Relaxed structures from a DFT study of Y in place of Hf paired with a vacancy of O at the 180° domain wall on (010) in polar orthorhombic (Pca21) Hf0.5Zr0.5O2

They can include metastable forms and reference structures, such as a clean host or a free molecule. Learned potentials proposed many of the starting structures, and made any amorphous part.

The defect with the wall at one place (Hf35O143YZr36, charge +1), relaxed in r2SCAN+rVV10:
215
Lattice="5.0629 5.2509 0 -5.0629 5.2509 0 -0.0001 0.0004 45.5355" pbc="T T T"
O -1.265 4.091 0.021
O 3.797 4.091 0.021
O -3.813 6.316 0.025
O 1.25 6.316 0.025
Hf 0.041 2.556 1.21
Zr -2.444 5.346 1.237
Zr 2.619 5.346 1.237
Hf 0.041 7.807 1.21
O 1.772 1.962 2.237
O 1.772 7.213 2.237
O -0.757 0.817 2.28
O -0.757 6.068 2.28
O -0.829 3.476 2.797
O -3.363 4.551 2.848
O 1.7 4.552 2.848
O -0.829 8.727 2.797
Zr -2.545 2.805 3.879
Zr 2.518 2.805 3.879
Hf -0.015 5.141 3.9
Hf -0.015 10.392 3.9
O -1.256 1.466 4.897
O -3.803 6.488 4.895
O 1.26 6.488 4.895
O -1.255 6.716 4.897
O 1.266 3.87 5.253
O -1.249 4.082 5.253
O 3.814 4.082 5.253
O 1.266 9.121 5.253
Hf 0.003 2.506 6.241
Zr -2.527 5.446 6.246
Zr 2.536 5.446 6.246
Hf 0.003 7.757 6.241
O 1.812 1.982 7.24
O 1.812 7.233 7.24
O -0.711 0.772 7.268
O -0.711 6.023 7.268
O -0.697 3.394 7.929
O -0.697 8.645 7.929
O -3.239 4.612 7.954
O 1.824 4.612 7.954
Zr -2.514 2.824 8.919
Zr 2.549 2.824 8.919
Hf 0.017 5.135 8.928
Hf 0.017 10.386 8.928
O -1.242 1.463 9.946
O -3.791 6.5 9.944
O 1.273 6.5 9.944
O -1.242 6.714 9.946
O 1.287 3.863 10.298
O -1.23 4.103 10.295
O 3.833 4.103 10.295
O 1.287 9.114 10.298
Hf 0.003 2.525 11.271
Zr -2.526 5.439 11.288
Zr 2.537 5.439 11.288
Hf 0.003 7.776 11.271
O -0.844 0.888 12.421
O 1.689 1.913 12.367
O -0.844 6.139 12.421
O 1.689 7.164 12.367
O -0.72 3.467 12.904
O -3.257 4.583 12.944
O 1.806 4.583 12.945
O -0.721 8.718 12.904
Zr -2.394 2.735 13.924
Zr -2.395 7.986 13.925
Hf -4.967 5.206 13.952
Hf 0.096 5.206 13.951
O -1.25 1.497 15.201
O 1.326 3.714 15.172
O -1.192 4.2 15.199
O 3.869 4.2 15.199
O -3.801 6.418 15.217
O 1.261 6.418 15.216
O -1.25 6.749 15.202
O 1.326 8.966 15.169
Hf -0.007 2.72 16.369
Zr -2.569 5.177 16.385
Zr 2.493 5.179 16.384
Hf -0.004 7.972 16.366
O -1.738 3.321 17.419
O -1.727 8.581 17.427
O -4.272 4.476 17.457
O 0.794 4.472 17.461
O 0.826 1.829 18.001
O -1.7 5.973 18.046
O 3.36 5.97 18.048
O 0.829 7.082 17.997
Zr -2.495 7.734 19.035
Zr 2.566 7.732 19.04
Hf 0.031 0.14 19.054
Hf 0.04 5.399 19.055
O 1.3 3.826 20.088
O -1.222 4.047 20.07
O 3.829 4.051 20.101
O 1.29 9.08 20.084
O -3.804 6.459 20.434
O 1.264 6.453 20.437
O -1.257 1.418 20.455
O -1.258 6.681 20.453
Hf 0.035 2.776 21.387
Zr -2.517 5.107 21.392
Zr 2.55 5.102 21.416
Hf 0.022 8.046 21.413
O -1.761 3.325 22.397
O -4.332 4.539 22.445
O 0.731 4.506 22.443
O -1.75 8.588 22.509
O 0.698 1.888 23.127
O -1.819 5.934 23.14
O 0.739 7.143 23.083
O 3.245 5.897 23.181
Zr 2.585 7.752 24.039
Hf -0.001 0.161 24.12
Hf -0.027 5.409 24.052
Zr -2.554 7.711 24.127
O 1.284 9.093 25.012
O 1.262 3.864 25.108
O -1.255 4.076 25.129
O 3.798 4.023 25.431
O 1.253 6.509 25.406
O -1.267 1.466 25.474
O -3.813 6.448 25.481
O -1.262 6.715 25.517
Zr 2.443 5.251 26.419
Hf 0.169 8.002 26.367
Hf 0.015 2.798 26.493
Zr -2.527 5.1 26.505
O 0.773 9.675 27.394
O -1.767 3.319 27.509
O 0.791 4.506 27.503
O 0.844 1.926 28.106
O 3.156 5.847 28.147
O 0.696 7.127 28.12
O -1.77 6.08 28.155
Y -0.007 0.079 29.2
Hf -0.017 5.367 29.209
Zr 2.512 7.666 29.218
Zr -2.635 7.573 29.433
O 3.697 3.845 30.134
O 1.166 3.802 30.199
O -1.312 3.986 30.158
O 1.259 8.963 30.262
O 1.221 6.391 30.522
O -1.267 6.506 30.634
O 3.734 6.617 30.603
O -3.791 6.496 30.691
Hf -0.067 2.75 31.607
Zr -2.559 4.984 31.625
Zr 2.489 5.027 31.578
Hf -0.038 7.962 31.586
O -1.886 8.479 32.52
O 0.613 9.742 32.547
O -1.871 3.244 32.565
O 0.644 4.498 32.563
O 0.67 7.094 33.248
O 0.629 1.869 33.285
O -1.877 5.864 33.306
O 3.188 5.861 33.279
Hf -0.034 0.111 34.28
Hf -0.032 5.36 34.291
Zr 2.502 7.642 34.299
Zr -2.569 7.659 34.277
O 1.218 3.798 35.235
O -1.297 3.967 35.235
O 3.762 3.969 35.225
O 1.217 9.044 35.224
O -1.285 1.335 35.635
O -3.831 6.422 35.629
O 1.231 6.422 35.628
O -1.283 6.598 35.63
Hf -0.026 2.737 36.618
Zr -2.56 5.035 36.625
Zr 2.504 5.028 36.629
Hf -0.028 7.991 36.616
O -1.855 3.241 37.578
O 0.667 4.478 37.607
O -1.853 8.494 37.579
O 0.666 9.732 37.602
O 0.673 1.852 38.29
O -1.848 5.872 38.314
O 3.214 5.871 38.317
O 0.673 7.103 38.287
Hf -0.024 0.109 39.308
Hf -0.024 5.361 39.308
Zr -2.557 7.666 39.305
Zr 2.506 7.666 39.303
O 1.228 3.785 40.287
O -1.287 3.99 40.285
O 3.776 3.989 40.286
O 1.228 9.037 40.285
O -3.824 6.401 40.648
O 1.238 6.402 40.648
O -1.277 1.372 40.651
O -1.278 6.623 40.651
Hf -0.004 2.724 41.647
Hf -0.004 7.975 41.647
Zr -2.537 5.058 41.668
Zr 2.526 5.058 41.668
O -1.727 3.307 42.69
O 0.802 4.394 42.739
O -1.726 8.558 42.69
O 0.802 9.645 42.739
O 0.737 1.8 43.267
O -1.793 5.898 43.308
O 3.27 5.898 43.308
O 0.737 7.051 43.266
Hf -0.057 5.308 44.338
Hf 5.005 5.308 44.337
Zr -2.634 7.767 44.313
Zr 2.429 7.767 44.313
O -1.263 1.546 45.519
O 1.243 3.771 45.517
O -1.263 6.797 45.519
O 1.243 9.022 45.517

The defect with the wall at one place (Hf35O143YZr36, charge +1), relaxed in r2SCAN+rVV10:
215
Lattice="5.0629 5.2509 0 -5.0629 5.2509 0 -0.0001 0.0004 45.5355" pbc="T T T"
O 1.232 3.757 -0.003
O -1.278 4.082 0.019
O 3.785 4.082 0.02
O -3.877 6.303 0.002
O 1.185 6.304 0.003
O 1.232 9.007 -0.004
Hf -0.002 2.531 1.174
Zr -2.498 5.328 1.191
Zr 2.564 5.328 1.191
Hf -0.001 7.782 1.172
O 1.735 1.936 2.22
O 1.733 7.185 2.22
O -0.793 6.028 2.258
O 4.273 6.025 2.255
O -0.83 3.423 2.804
O -3.365 4.535 2.848
O -0.831 8.675 2.805
O 1.701 4.538 2.852
Zr -2.572 2.772 3.845
Zr 2.496 2.773 3.842
Hf -0.04 5.109 3.863
Hf -0.042 10.352 3.861
O -1.292 1.415 4.876
O -3.835 6.459 4.876
O 1.224 6.461 4.883
O -1.288 6.681 4.882
O -1.264 4.037 5.244
O 1.248 9.087 5.244
O 1.252 3.836 5.25
O 3.8 4.038 5.258
Hf -0.014 2.45 6.186
Zr -2.548 5.408 6.201
Zr 2.513 5.406 6.211
Hf -0.022 7.72 6.216
O 1.802 1.95 7.229
O -0.698 5.965 7.223
O 4.364 5.962 7.235
O 1.809 7.203 7.207
O -0.696 3.337 7.907
O -3.245 4.6 7.935
O 1.84 4.579 7.965
O -0.7 8.584 7.977
Zr -2.51 2.8 8.858
Zr 2.508 2.776 8.906
Hf -0.02 5.044 8.875
Hf -0.011 10.336 8.916
O -1.288 1.377 9.856
O 1.235 6.469 9.864
O -1.272 6.591 9.853
O -3.823 6.465 9.954
O 1.287 9.082 10.238
O 1.258 3.827 10.294
O -1.252 4.035 10.313
O -1.229 9.199 10.445
Hf 0.073 7.616 11.063
Hf -0.048 2.457 11.27
Zr -2.559 5.422 11.287
Zr 2.504 5.409 11.285
O 4.22 6.009 12.217
O 1.701 7.147 12.289
O 1.676 1.878 12.39
O -0.813 6.226 12.363
O -3.329 4.448 12.873
O -0.72 3.432 12.952
O 1.857 4.52 13.004
Y 0.018 0.027 14.028
Zr -2.562 2.831 13.997
Hf -0.036 5.161 13.999
Zr 2.34 2.771 14.131
O -1.267 6.731 14.94
O 1.245 6.496 14.968
O 1.27 1.329 15.131
O -1.313 1.565 15.078
O 3.721 3.997 15.23
O -1.296 4.149 15.32
O 1.166 3.92 15.4
O 1.267 9.112 15.388
Hf -0.066 2.546 16.443
Zr -2.539 5.445 16.442
Zr 2.507 5.464 16.384
Hf -0.03 7.772 16.354
O 1.759 2.003 17.399
O -0.738 6.031 17.36
O 4.321 6.009 17.363
O 1.768 7.231 17.352
O -0.817 3.439 18.05
O -0.778 8.673 18.004
O -3.316 4.615 18.085
O 1.742 4.624 18.059
Zr -2.613 2.832 19.09
Zr 2.475 2.848 19.084
Hf -0.06 5.151 19.093
Hf -0.064 10.392 19.089
O 1.208 1.268 20.045
O -1.306 1.462 20.027
O 1.21 6.521 20.044
O -1.301 6.713 20.029
O 1.189 3.906 20.42
O -1.326 4.082 20.428
O 3.744 4.085 20.42
O 1.186 9.149 20.428
Hf -0.061 2.514 21.42
Zr -2.593 5.466 21.433
Zr 2.475 5.466 21.437
Hf -0.063 7.762 21.43
O 1.766 2.011 22.382
O -0.759 6.022 22.41
O 4.305 6.024 22.408
O 1.764 7.258 22.384
O -0.763 3.401 23.089
O -3.308 4.625 23.113
O 1.756 4.626 23.114
O -0.768 8.656 23.087
Zr -2.59 2.834 24.111
Zr 2.47 2.833 24.111
Hf -0.062 5.142 24.115
Hf -0.062 10.394 24.115
O 1.207 1.26 25.088
O -1.308 1.466 25.089
O 1.207 6.511 25.088
O -1.308 6.718 25.089
O 1.193 3.88 25.453
O -1.323 4.099 25.451
O 3.741 4.1 25.45
O 1.193 9.131 25.452
Hf -0.075 2.526 26.455
Zr -2.605 5.445 26.475
Zr 2.458 5.444 26.475
Hf -0.075 7.777 26.454
O 1.652 1.946 27.492
O -0.876 6.105 27.54
O 4.187 6.105 27.541
O 1.652 7.197 27.491
O -0.813 3.451 28.071
O -3.347 4.602 28.111
O 1.716 4.602 28.111
O -0.813 8.702 28.07
Zr -2.504 2.734 29.121
Zr 2.559 2.734 29.121
Hf -0.018 5.194 29.145
Hf -0.018 10.445 29.145
O -1.307 1.481 30.317
O 1.188 3.705 30.322
O -1.307 6.732 30.317
O 1.188 8.956 30.322
O -1.326 4.186 30.364
O 3.737 4.186 30.364
O -3.862 6.41 30.355
O 1.201 6.41 30.355
Hf -0.108 2.692 31.554
Zr -2.688 5.158 31.582
Zr 2.375 5.158 31.582
Hf -0.108 7.943 31.554
O -1.834 3.291 32.577
O 0.696 4.428 32.62
O -1.834 8.542 32.577
O 0.696 9.679 32.62
O 0.781 1.767 33.128
O 0.781 7.018 33.128
O -1.748 5.953 33.181
O 3.315 5.953 33.181
Hf -0.038 0.109 34.243
Hf -0.038 5.36 34.243
Zr -2.571 7.695 34.221
Zr 2.492 7.695 34.221
O 1.203 3.783 35.235
O -1.313 4.013 35.233
O 3.75 4.013 35.233
O 1.203 9.034 35.235
O -1.315 1.38 35.591
O -3.862 6.418 35.589
O 1.2 6.418 35.589
O -1.315 6.631 35.591
Hf -0.05 2.743 36.584
Zr -2.584 5.055 36.589
Zr 2.479 5.055 36.589
Hf -0.05 7.994 36.584
O -1.857 3.267 37.577
O 0.665 4.478 37.604
O -1.857 8.517 37.577
O 0.665 9.729 37.604
O 0.66 1.856 38.266
O -1.861 5.888 38.292
O 3.202 5.888 38.292
O 0.66 7.107 38.266
Hf -0.051 0.115 39.27
Hf -0.051 5.366 39.27
Zr -2.583 7.676 39.262
Zr 2.48 7.676 39.262
O 1.209 3.787 40.282
O -1.306 3.999 40.28
O 3.757 3.999 40.28
O 1.209 9.038 40.282
O -1.316 1.385 40.636
O -3.862 6.398 40.632
O 1.201 6.397 40.632
O -1.316 6.636 40.636
Hf -0.031 2.724 41.613
Zr -2.565 5.062 41.63
Zr 2.498 5.062 41.63
Hf -0.031 7.975 41.613
O -1.722 3.331 42.698
O -1.722 8.582 42.699
O 0.811 4.367 42.752
O 0.81 9.618 42.752
O 0.701 1.786 43.243
O 0.702 7.036 43.242
O -1.826 5.911 43.285
O 3.237 5.911 43.285
Zr 2.38 2.514 44.268
Hf -0.109 5.297 44.296
Hf 4.954 5.297 44.296
Zr 2.381 7.764 44.267
O -1.332 1.537 45.506
O -1.331 6.788 45.506

The defect with the wall at one place (Hf35O143YZr36, charge +1), relaxed in r2SCAN+rVV10:
215
Lattice="5.0629 5.2509 0 -5.0629 5.2509 0 -0.0001 0.0004 45.5355" pbc="T T T"
O -1.256 4.11 0.006
O 3.807 4.11 0.006
O -3.813 6.332 0.007
O 1.25 6.332 0.007
Hf 0.043 2.566 1.194
Zr -2.449 5.356 1.218
Zr 2.614 5.356 1.218
Hf 0.043 7.817 1.194
O 1.77 1.966 2.228
O 1.769 7.217 2.228
O -0.758 0.819 2.267
O -0.758 6.07 2.267
O -0.827 3.474 2.793
O -3.36 4.559 2.842
O 1.703 4.559 2.842
O -0.827 8.725 2.793
Zr -2.549 2.808 3.869
Zr 2.514 2.808 3.869
Hf -0.02 5.142 3.887
Hf -0.02 10.393 3.887
O -1.265 1.464 4.894
O -3.812 6.491 4.891
O 1.251 6.49 4.891
O -1.266 6.715 4.894
O 1.261 3.871 5.252
O -1.254 4.081 5.251
O 3.809 4.081 5.251
O 1.261 9.122 5.252
Hf -0.006 2.504 6.234
Zr -2.536 5.445 6.24
Zr 2.527 5.445 6.24
Hf -0.006 7.754 6.234
O 1.81 1.986 7.233
O 1.81 7.237 7.233
O -0.71 0.761 7.259
O -0.71 6.013 7.26
O -0.707 3.382 7.939
O -0.707 8.633 7.938
O -3.248 4.616 7.965
O 1.814 4.615 7.965
Zr -2.541 2.826 8.921
Zr 2.522 2.825 8.921
Hf -0.01 5.121 8.93
Hf -0.01 10.372 8.929
O -1.273 1.438 9.927
O -3.819 6.512 9.926
O 1.244 6.511 9.926
O -1.272 6.688 9.929
O 1.26 3.883 10.319
O -1.256 4.066 10.319
O 3.807 4.066 10.317
O 1.26 9.134 10.319
Hf -0.011 2.496 11.267
Zr -2.542 5.448 11.274
Zr 2.521 5.449 11.271
Hf -0.011 7.747 11.268
O -0.71 0.759 12.301
O 1.811 1.984 12.276
O -0.709 6.011 12.307
O 1.811 7.234 12.277
O -0.689 3.371 12.993
O -3.229 4.621 13.017
O 1.828 4.615 13.015
O -0.691 8.626 12.987
Zr -2.528 2.819 13.957
Zr 2.535 2.828 13.954
Hf 0.004 5.116 13.964
Hf 0 10.375 13.965
O -1.27 1.44 14.98
O -3.812 6.514 14.98
O 1.252 6.496 14.976
O -1.263 6.691 14.987
O 3.82 4.076 15.349
O 1.279 3.872 15.374
O -1.238 4.076 15.37
O 1.273 9.124 15.355
Hf -0.006 2.505 16.319
Zr 2.524 5.432 16.324
Zr -2.533 5.454 16.301
Hf -0.003 7.754 16.299
O 1.777 7.198 17.333
O -0.75 0.784 17.356
O 1.772 1.95 17.381
O -0.758 6.049 17.424
O -0.666 3.385 18.04
O -3.227 4.581 18.003
O -0.714 8.642 17.982
O 1.814 4.595 18.09
Zr -2.519 2.811 18.975
Zr 2.59 2.81 19.02
Hf 0.028 5.154 19.026
Hf 0.075 10.396 18.954
O -1.228 1.453 20.073
O -3.749 6.461 20.11
O 1.305 6.511 20.091
O -1.205 6.769 20.224
O -1.302 4.152 20.312
O 3.849 4.184 20.257
O 1.218 9.039 20.29
O 1.33 3.847 20.515
Zr 2.618 5.456 21.303
Hf -0.03 2.568 21.416
Zr -2.547 5.37 21.452
Hf -0.026 7.892 21.504
O 3.711 6.587 22.65
O 1.281 1.643 22.698
O -3.511 4.021 22.736
O 1.176 6.541 22.739
O -1.406 9.018 22.678
O -0.537 3.914 22.765
O -1.346 6.41 22.84
Y 0.027 0.052 24.013
Hf -0.066 5.354 24.136
Zr 2.501 7.788 24.124
Zr -2.43 7.766 24.152
O 1.206 3.836 24.953
O 3.74 4.028 25.24
O -1.37 4.092 25.166
O 1.227 8.98 25.249
O 1.301 6.479 25.35
O -1.266 1.451 25.383
O -3.727 6.537 25.442
O -1.206 6.633 25.415
Hf -0.006 2.766 26.457
Zr 2.512 5.125 26.505
Zr -2.607 5.089 26.55
Hf -0.043 8.018 26.555
O 0.696 4.528 27.413
O -1.789 3.289 27.492
O -1.845 8.546 27.503
O 0.688 9.756 27.536
O 0.724 1.873 28.128
O 0.762 7.097 28.141
O -1.771 5.94 28.167
O 3.28 5.93 28.166
Hf -0.002 0.16 29.222
Hf 0.013 5.386 29.186
Zr -2.532 7.702 29.205
Zr 2.549 7.711 29.195
O 1.24 3.83 30.137
O -1.266 4.026 30.161
O 3.792 4.025 30.163
O 1.249 9.075 30.159
O -1.253 1.395 30.544
O 1.263 6.449 30.534
O -3.8 6.462 30.545
O -1.244 6.632 30.532
Hf 0 2.782 31.549
Hf 0.001 8.022 31.542
Zr -2.53 5.07 31.554
Zr 2.527 5.075 31.555
O -1.827 3.277 32.503
O 0.694 4.519 32.526
O -1.835 8.522 32.496
O 0.692 9.769 32.528
O 0.702 1.886 33.216
O -1.814 5.908 33.242
O 3.248 5.908 33.241
O 0.707 7.134 33.213
Hf 0.011 0.147 34.242
Hf 0.009 5.399 34.244
Zr -2.523 7.696 34.235
Zr 2.54 7.695 34.238
O 1.256 3.829 35.198
O -1.259 4.01 35.197
O 3.803 4.009 35.196
O 1.257 9.079 35.199
O -1.248 1.382 35.591
O -3.794 6.456 35.589
O 1.268 6.456 35.589
O -1.248 6.633 35.59
Hf 0.009 2.772 36.579
Zr -2.524 5.068 36.588
Zr 2.539 5.068 36.587
Hf 0.008 8.023 36.58
O -1.816 3.279 37.551
O 0.706 4.51 37.577
O -1.816 8.529 37.55
O 0.706 9.761 37.578
O 0.704 1.882 38.256
O -1.816 5.907 38.282
O 3.246 5.906 38.283
O 0.704 7.133 38.256
Hf 0 0.139 39.275
Hf 0 5.39 39.275
Zr -2.532 7.698 39.269
Zr 2.53 7.698 39.268
O 1.251 3.812 40.265
O -1.264 4.022 40.264
O 3.799 4.021 40.264
O 1.251 9.063 40.265
O -1.259 1.403 40.624
O -3.805 6.428 40.621
O 1.257 6.428 40.621
O -1.259 6.654 40.624
Hf 0.015 2.751 41.621
Zr -2.519 5.085 41.639
Zr 2.544 5.085 41.639
Hf 0.015 8.001 41.621
O -1.703 3.338 42.676
O -4.236 4.414 42.726
O 0.827 4.414 42.726
O -1.703 8.589 42.676
O 0.749 1.821 43.245
O 0.749 7.072 43.245
O -1.779 5.928 43.285
O 3.284 5.929 43.285
Hf -0.054 0.076 44.314
Zr 2.437 2.538 44.288
Hf -0.054 5.327 44.314
Zr 2.436 7.789 44.288
O -1.266 1.562 45.507
O 1.253 3.784 45.513
O -1.266 6.813 45.507
O 1.253 9.035 45.513
